Relaxed crystal structures

Mn3Cl8 (C2/m), relaxed in r2SCAN+rVV10:
{"group": "C2/m", "cell": {"a": 12.262, "b": 7.124, "c": 6.035, "beta": 106.63}, "sites": [["Mn", "2b", 0, 0.5, 0], ["Mn", "4e", 0.25, 0.25, 0], ["Cl", "8j", 0.1312, 0.2508, 0.2253], ["Cl", "4i", 0.3758, 0, 0.2607], ["Cl", "4i", 0.3543, 0.5, 0.2193]]}

Mn2Cl5 (C2/m), relaxed in r2SCAN+rVV10:
{"group": "C2/m", "cell": {"a": 6.148, "b": 17.927, "c": 6.068, "beta": 107.94}, "sites": [["Mn", "4g", 0, 0.0952, 0], ["Mn", "4g", 0, 0.3038, 0], ["Cl", "4i", 0.23, 0, 0.2418], ["Cl", "8j", 0.2305, 0.1006, 0.7732], ["Cl", "8j", 0.2385, 0.1976, 0.2422]]}

Mn4Br7Cl3 (Cm), relaxed in r2SCAN+rVV10:
{"group": "Cm", "cell": {"a": 6.391, "b": 18.593, "c": 6.355, "beta": 107.4}, "sites": [["Mn", "4b", 0, 0.0942, 0], ["Mn", "4b", 0.0056, 0.3015, 0.0265], ["Br", "2a", 0.236, 0, 0.2487], ["Cl", "2a", 0.7823, 0, 0.7712], ["Cl", "4b", 0.2422, 0.2002, 0.2416], ["Br", "4b", 0.7674, 0.1958, 0.7644], ["Br", "4b", 0.2493, 0.1019, 0.7737], ["Br", "4b", 0.7721, 0.101, 0.2496]]}

Mn4Br5Cl5 (Cm), relaxed in r2SCAN+rVV10:
{"group": "Cm", "cell": {"a": 6.335, "b": 18.448, "c": 6.295, "beta": 108.39}, "sites": [["Mn", "4b", 0, 0.0948, 0], ["Mn", "4b", 0.9913, 0.303, 0.013], ["Br", "2a", 0.241, 0, 0.2584], ["Cl", "2a", 0.7793, 0, 0.7671], ["Cl", "4b", 0.234, 0.2007, 0.2379], ["Br", "4b", 0.7501, 0.1956, 0.7512], ["Cl", "4b", 0.2353, 0.103, 0.7888], ["Br", "4b", 0.7693, 0.1003, 0.2455]]}
